Relaxed surfaces of HfSiO (P4/nmm)

Miller indices refer to the conventional cell with roughly a = 3.6 Å, c = 6.5 Å. A slab's termination, or an adsorbate's site, needn't be the most stable one. Unless it was free, the lattice is the bulk crystal's, which may come from another functional.

A (101) slab (6 Hf, 6 O and 6 Si atoms), relaxed in RPBE:
18
Lattice="3.6816 0 0 0 7.6664 0 0 0 23.0732" pbc="T T F"
Si 2.761 7.079 7.455
O 0.92 3.504 7.624
Hf 2.761 4.394 8.178
Hf 0.92 1.476 8.605
O 2.761 2.329 9.082
Si 0.92 6.468 9.067
Si 2.761 5.399 10.743
O 0.92 1.723 10.772
Hf 2.761 2.679 11.344
Hf 0.92 7.35 11.729
O 2.761 0.639 12.301
Si 0.92 4.63 12.33
O 0.92 0.033 13.991
Si 2.761 3.561 14.006
Hf 2.761 0.887 14.468
Hf 0.92 5.634 14.895
O 2.761 6.525 15.449
Si 0.92 2.95 15.618

A (101) slab with N added as an adsorbate (12 Hf, 1 N, 12 O and 12 Si atoms), relaxed in RPBE with the first 20 atoms held:
37
Lattice="7.3631 0 0 0 7.6664 0 0 0 23.0732" pbc="T T F"
Si 2.761 7.079 6.205
Si 6.443 7.079 6.205
O 0.92 3.504 6.374
O 4.602 3.504 6.374
Hf 2.761 4.394 6.928
Hf 6.443 4.394 6.928
Hf 0.92 1.476 7.355
Hf 4.602 1.476 7.355
O 2.761 2.329 7.832
O 6.443 2.329 7.832
Si 0.92 6.468 7.817
Si 4.602 6.468 7.817
O 0.92 1.723 9.522
O 4.602 1.723 9.522
Si 2.761 5.399 9.493
Si 6.443 5.399 9.493
Hf 2.761 2.679 10.094
Hf 6.443 2.679 10.094
Hf 0.92 7.35 10.479
Hf 4.602 7.35 10.479
O 2.763 0.653 11.054
O 6.441 0.653 11.054
Si 0.92 4.593 11.064
Si 4.602 4.618 11.072
O 0.92 7.466 12.568
O 4.602 0.02 12.805
Si 2.781 3.559 12.769
Si 6.422 3.559 12.77
Hf 2.642 0.829 13.328
Hf 6.562 0.828 13.329
Hf 0.92 5.57 13.636
Hf 4.602 5.662 13.639
O 2.748 6.47 14.205
O 6.455 6.47 14.206
Si 4.602 2.982 14.382
N 0.921 1.374 14.537
Si 0.92 3.099 14.533
